Relaxed structures: P-4m2 AlInAs2(100) [zincblende (110)] on I4/mmm Ba2ZnN2(110)

3 cells of AlInAs2(100) on 2 of Ba2ZnN2(110), with [001] along [1-10]; the film is strained by +4.0% and −0.6% in the plane and −0.6% along its normal. The learned potential PET-MAD placed the film on the substrate, for up to three pairs of terminations. DFT then relaxed up to 6 Å on each side of the interface, with the rest of the substrate held and the rest of the film rigid, and the same atoms of each slab alone.

The interface (18 Al, 36 As, 32 Ba, 18 In, 32 N and 16 Zn atoms), relaxed in r2SCAN+rVV10:
152
Lattice="5.863 0 0 0 12.9142 0 0 0 60.48" pbc="T T F"
Ba 0 2.092 7.413
Ba 2.933 4.366 7.413
Zn 5.853 6.453 7.44
Ba 2.932 8.55 7.413
Ba 0.001 10.823 7.413
Zn 2.921 12.91 7.44
N 2.927 1.811 7.553
N 5.839 4.637 7.556
N 5.858 8.268 7.553
N 2.908 11.095 7.556
Zn 5.858 0 10.237
N 5.857 1.819 10.23
N 2.921 4.638 10.231
Zn 2.926 6.457 10.237
N 2.925 8.277 10.23
N 5.852 11.095 10.231
Ba 2.93 2.002 10.325
Ba 5.86 4.459 10.327
Ba 5.862 8.46 10.325
Ba 2.929 10.916 10.327
Zn 2.931 0 13.244
N 2.931 1.824 13.244
Ba 0 2.006 13.244
Ba 2.931 4.451 13.244
N 0 4.633 13.244
Zn 0 6.457 13.244
N 0 8.281 13.244
Ba 2.931 8.463 13.244
Ba 0 10.908 13.244
N 2.931 11.09 13.244
Zn 0 0 16.175
N 0 1.824 16.175
Ba 2.931 2.006 16.175
Ba 0 4.451 16.175
N 2.931 4.633 16.175
Zn 2.931 6.457 16.175
N 2.931 8.281 16.175
Ba 0 8.463 16.175
Ba 2.931 10.908 16.175
N 0 11.09 16.175
Zn 2.931 0 19.107
N 2.931 1.824 19.107
Ba 0 2.006 19.107
Ba 2.931 4.451 19.107
N 0 4.633 19.107
Zn 0 6.457 19.107
N 0 8.281 19.107
Ba 2.931 8.463 19.107
Ba 0 10.908 19.107
N 2.931 11.09 19.107
Zn 0 0 22.038
N 0 1.824 22.038
Ba 2.931 2.006 22.038
Ba 0 4.451 22.038
N 2.931 4.633 22.038
Zn 2.931 6.457 22.038
N 2.931 8.281 22.038
Ba 0 8.463 22.038
Ba 2.931 10.908 22.038
N 0 11.09 22.038
Ba 0.009 10.832 24.791
N 2.842 11.018 24.795
Zn 2.952 12.854 24.859
N 2.952 1.775 24.995
Ba 2.937 4.386 24.959
Ba 2.922 8.429 24.972
Ba 0.053 1.78 25.055
N 5.853 4.484 25.144
Zn 5.859 6.319 25.127
N 0.007 8.129 25.183
N 5.412 11.891 26.972
Ba 3 11.18 27.591
Ba 3.238 2.03 27.812
Ba 5.843 4.584 27.999
Ba 5.791 8.884 27.977
Zn 0.113 0.158 28.235
N 3.134 4.77 28.407
Zn 3.063 6.658 28.397
N 3.164 8.537 28.427
N 0.383 2.023 28.476
As 1.145 2.328 30.211
Al 2.472 4.627 30.156
As 0.997 6.708 30.237
Al 2.501 8.75 30.183
As 1.119 10.94 30.238
Al 2.55 0.086 30.376
In 5.334 2.317 32.296
As 3.781 4.463 32.264
As 3.818 8.76 32.294
In 5.419 10.869 32.319
As 3.89 0.126 32.42
In 5.34 6.61 32.354
As 1.143 2.308 34.335
Al 2.445 0.147 34.395
Al 2.443 4.452 34.359
As 1.149 6.601 34.373
Al 2.454 8.757 34.36
As 1.161 10.903 34.386
As 3.828 0.148 36.426
In 5.379 2.297 36.425
As 3.828 4.453 36.426
In 5.379 6.602 36.425
As 3.828 8.758 36.426
In 5.379 10.906 36.425
Al 2.452 0.143 38.483
As 1.149 2.292 38.481
Al 2.452 4.448 38.483
As 1.149 6.597 38.481
Al 2.452 8.752 38.483
As 1.149 10.902 38.481
As 3.828 0.148 40.54
In 5.379 2.297 40.539
As 3.828 4.453 40.54
In 5.379 6.602 40.539
As 3.828 8.758 40.54
In 5.379 10.906 40.539
Al 2.452 0.143 42.598
As 1.149 2.292 42.595
Al 2.452 4.448 42.598
As 1.149 6.597 42.595
Al 2.452 8.752 42.598
As 1.149 10.902 42.595
As 3.828 0.148 44.654
In 5.379 2.297 44.653
As 3.828 4.453 44.654
In 5.379 6.602 44.653
As 3.828 8.758 44.654
In 5.379 10.906 44.653
Al 2.452 0.143 46.712
As 1.149 2.292 46.709
Al 2.452 4.448 46.712
As 1.149 6.597 46.709
Al 2.452 8.752 46.712
As 1.149 10.902 46.709
In 5.366 2.296 48.743
In 5.366 6.601 48.743
In 5.366 10.905 48.743
As 3.802 0.144 48.778
As 3.802 4.449 48.778
As 3.802 8.753 48.778
As 1.151 2.293 50.833
As 1.151 6.598 50.833
As 1.151 10.902 50.833
Al 2.45 0.141 50.882
Al 2.45 4.446 50.882
Al 2.45 8.75 50.882
In 4.945 2.293 52.412
In 4.945 6.598 52.412
In 4.945 10.903 52.412
As 3.618 0.139 53.042
As 3.618 4.443 53.042
As 3.618 8.748 53.042

The strained slab of P-4m2 AlInAs2(100) [zincblende (110)] alone (18 Al, 36 As and 18 In atoms), relaxed in r2SCAN+rVV10:
72
Lattice="5.863 0 0 0 12.9142 0 0 0 38.4" pbc="T T F"
As 1.035 2.249 7.653
As 1.035 6.554 7.653
As 1.035 10.859 7.653
Al 2.076 0.097 8.392
Al 2.076 4.402 8.392
Al 2.076 8.706 8.392
In 5.435 2.248 9.872
In 5.435 6.553 9.873
In 5.435 10.858 9.872
As 3.882 0.096 10.032
As 3.882 4.401 10.032
As 3.882 8.705 10.032
As 1.151 2.248 12.018
As 1.151 6.553 12.018
As 1.151 10.858 12.018
Al 2.471 0.096 12.075
Al 2.471 4.401 12.075
Al 2.471 8.706 12.075
As 3.856 0.096 14.108
In 5.407 2.244 14.107
As 3.856 4.401 14.108
In 5.407 6.549 14.107
As 3.856 8.706 14.108
In 5.407 10.854 14.107
Al 2.481 0.09 16.166
As 1.178 2.24 16.164
Al 2.481 4.395 16.166
As 1.178 6.545 16.164
Al 2.481 8.7 16.166
As 1.178 10.849 16.164
As 3.856 0.096 18.223
In 5.407 2.244 18.221
As 3.856 4.401 18.223
In 5.407 6.549 18.221
As 3.856 8.706 18.223
In 5.407 10.854 18.221
Al 2.481 0.09 20.28
As 1.178 2.24 20.278
Al 2.481 4.395 20.28
As 1.178 6.545 20.278
Al 2.481 8.7 20.28
As 1.178 10.849 20.278
As 3.856 0.096 22.337
In 5.407 2.244 22.335
As 3.856 4.401 22.337
In 5.407 6.549 22.335
As 3.856 8.706 22.337
In 5.407 10.854 22.335
Al 2.481 0.09 24.394
As 1.178 2.24 24.392
Al 2.481 4.395 24.394
As 1.178 6.545 24.392
Al 2.481 8.7 24.394
As 1.178 10.849 24.392
In 5.395 2.243 26.425
In 5.395 6.548 26.425
In 5.395 10.853 26.425
As 3.83 0.091 26.461
As 3.83 4.396 26.461
As 3.83 8.701 26.461
As 1.179 2.241 28.515
As 1.179 6.545 28.515
As 1.179 10.85 28.515
Al 2.478 0.089 28.564
Al 2.478 4.393 28.564
Al 2.478 8.698 28.564
In 4.973 2.241 30.094
In 4.973 6.546 30.094
In 4.973 10.85 30.094
As 3.647 0.086 30.724
As 3.647 4.391 30.724
As 3.647 8.696 30.724

The interface (18 Al, 36 As, 32 Ba, 18 In, 32 N and 16 Zn atoms), relaxed in r2SCAN+rVV10:
152
Lattice="5.863 0 0 0 12.9142 0 0 0 60.48" pbc="T T F"
Ba 0 2.092 7.346
Ba 2.933 4.366 7.346
Ba 2.932 8.55 7.346
Ba 0.001 10.823 7.346
Zn 5.853 6.453 7.373
Zn 2.921 12.91 7.373
N 2.927 1.811 7.485
N 5.839 4.637 7.489
N 5.858 8.268 7.485
N 2.908 11.095 7.489
Zn 5.858 0 10.169
N 5.857 1.819 10.162
N 2.921 4.638 10.163
Zn 2.926 6.457 10.169
N 2.925 8.277 10.162
N 5.852 11.095 10.163
Ba 2.93 2.002 10.257
Ba 5.86 4.459 10.26
Ba 5.862 8.46 10.257
Ba 2.929 10.916 10.26
Zn 2.931 0 13.176
N 2.931 1.824 13.176
Ba 0 2.006 13.176
Ba 2.931 4.451 13.176
N 0 4.633 13.176
Zn 0 6.457 13.176
N 0 8.281 13.176
Ba 2.931 8.463 13.176
Ba 0 10.908 13.176
N 2.931 11.09 13.176
Zn 0 0 16.108
N 0 1.824 16.108
Ba 2.931 2.006 16.108
Ba 0 4.451 16.108
N 2.931 4.633 16.108
Zn 2.931 6.457 16.108
N 2.931 8.281 16.108
Ba 0 8.463 16.108
Ba 2.931 10.908 16.108
N 0 11.09 16.108
Zn 2.931 0 19.039
N 2.931 1.824 19.039
Ba 0 2.006 19.039
Ba 2.931 4.451 19.039
N 0 4.633 19.039
Zn 0 6.457 19.039
N 0 8.281 19.039
Ba 2.931 8.463 19.039
Ba 0 10.908 19.039
N 2.931 11.09 19.039
Zn 0 0 21.971
N 0 1.824 21.971
Ba 2.931 2.006 21.971
Ba 0 4.451 21.971
N 2.931 4.633 21.971
Zn 2.931 6.457 21.971
N 2.931 8.281 21.971
Ba 0 8.463 21.971
Ba 2.931 10.908 21.971
N 0 11.09 21.971
N 2.827 1.856 24.696
Ba 5.832 2.097 24.742
Zn 2.925 0.032 24.766
Ba 2.941 8.478 24.926
Ba 0.03 11.107 24.949
N 2.934 11.119 24.905
Ba 2.922 4.474 24.957
N 0.036 4.814 25.057
Zn 0.012 6.623 25.074
N 0.01 8.464 25.098
N 5.483 1.16 27.001
Ba 2.896 1.736 27.48
Ba 3.095 10.808 27.67
Ba 5.819 3.981 27.966
N 3.128 4.4 27.998
Zn 3.05 6.258 28.035
N 3.108 8.12 27.993
Ba 0.016 8.364 28.001
Zn 5.745 12.807 28.322
N 0.362 10.946 28.554
In 2.651 4.113 30.228
In 2.612 8.317 30.207
As 1.155 1.871 30.298
As 0.999 6.196 30.279
As 1.21 10.7 30.256
In 3.082 12.841 30.271
As 4.367 4.106 32.244
As 4.33 8.432 32.211
Al 5.63 10.595 32.309
Al 5.75 1.976 32.351
Al 5.634 6.264 32.353
As 4.436 12.755 32.47
In 2.739 4.137 34.334
In 2.727 8.425 34.339
As 1.193 2.003 34.424
As 1.166 6.282 34.385
As 1.167 10.558 34.352
In 2.68 12.736 34.397
Al 5.648 1.979 36.428
As 4.345 4.129 36.426
Al 5.648 6.284 36.428
As 4.345 8.433 36.426
Al 5.648 10.589 36.428
As 4.345 12.738 36.426
As 1.161 1.985 38.485
In 2.712 4.133 38.484
As 1.161 6.289 38.485
In 2.712 8.438 38.484
As 1.161 10.594 38.485
In 2.712 12.743 38.484
Al 5.648 1.979 40.542
As 4.345 4.129 40.54
Al 5.648 6.284 40.542
As 4.345 8.433 40.54
Al 5.648 10.589 40.542
As 4.345 12.738 40.54
As 1.161 1.985 42.599
In 2.712 4.133 42.598
As 1.161 6.289 42.599
In 2.712 8.438 42.598
As 1.161 10.594 42.599
In 2.712 12.743 42.598
Al 5.648 1.979 44.656
As 4.345 4.129 44.654
Al 5.648 6.284 44.656
As 4.345 8.433 44.654
Al 5.648 10.589 44.656
As 4.345 12.738 44.654
As 1.161 1.985 46.713
In 2.712 4.133 46.712
As 1.161 6.289 46.713
In 2.712 8.438 46.712
As 1.161 10.594 46.713
In 2.712 12.743 46.712
Al 5.634 1.987 48.745
Al 5.634 6.292 48.745
Al 5.634 10.597 48.745
As 4.323 4.139 48.793
As 4.323 8.444 48.793
As 4.323 12.749 48.793
As 1.187 1.983 50.781
As 1.187 6.288 50.781
As 1.187 10.592 50.781
In 2.739 4.135 50.933
In 2.739 8.44 50.933
In 2.739 12.744 50.933
Al 5.263 1.991 52.435
Al 5.263 6.295 52.435
Al 5.263 10.6 52.435
As 4.211 4.138 53.144
As 4.211 8.443 53.144
As 4.211 12.748 53.144

The strained slab of P-4m2 AlInAs2(100) [zincblende (110)] alone (18 Al, 36 As and 18 In atoms), relaxed in r2SCAN+rVV10:
72
Lattice="5.863 0 0 0 12.9142 0 0 0 38.4" pbc="T T F"
As 0.941 2.013 7.676
As 0.941 6.317 7.676
As 0.942 10.622 7.675
In 2.268 4.168 8.306
In 2.269 8.471 8.305
In 2.268 12.777 8.304
Al 5.635 2.014 9.836
Al 5.635 6.319 9.836
Al 5.636 10.624 9.836
As 4.335 4.166 9.884
As 4.335 8.471 9.884
As 4.335 12.776 9.883
As 1.124 2.017 11.942
As 1.123 6.322 11.942
As 1.124 10.626 11.943
In 2.689 4.169 11.975
In 2.689 8.474 11.974
In 2.689 12.779 11.975
Al 5.639 2.016 14.008
As 4.336 4.166 14.006
Al 5.639 6.321 14.008
As 4.336 8.471 14.006
Al 5.639 10.626 14.008
As 4.336 12.775 14.006
As 1.151 2.022 16.065
In 2.703 4.17 16.064
As 1.151 6.327 16.065
In 2.703 8.475 16.064
As 1.151 10.631 16.065
In 2.703 12.78 16.064
Al 5.639 2.016 18.122
As 4.336 4.166 18.12
Al 5.639 6.321 18.122
As 4.336 8.471 18.12
Al 5.639 10.626 18.122
As 4.336 12.775 18.12
As 1.151 2.022 20.179
In 2.703 4.17 20.178
As 1.151 6.327 20.179
In 2.703 8.475 20.178
As 1.151 10.631 20.179
In 2.703 12.78 20.178
Al 5.639 2.016 22.237
As 4.336 4.166 22.235
Al 5.639 6.321 22.237
As 4.336 8.471 22.235
Al 5.639 10.626 22.237
As 4.336 12.775 22.235
As 1.151 2.022 24.294
In 2.703 4.17 24.292
As 1.151 6.327 24.294
In 2.703 8.475 24.292
As 1.151 10.631 24.294
In 2.703 12.78 24.292
Al 5.625 2.024 26.325
Al 5.625 6.329 26.325
Al 5.625 10.634 26.325
As 4.314 4.176 26.373
As 4.314 8.481 26.373
As 4.314 12.786 26.373
As 1.178 2.02 28.361
As 1.178 6.325 28.361
As 1.178 10.63 28.361
In 2.73 4.172 28.513
In 2.73 8.477 28.513
In 2.73 12.782 28.513
Al 5.254 2.028 30.015
Al 5.254 6.332 30.015
Al 5.254 10.637 30.015
As 4.202 4.175 30.725
As 4.202 8.48 30.725
As 4.202 12.785 30.725
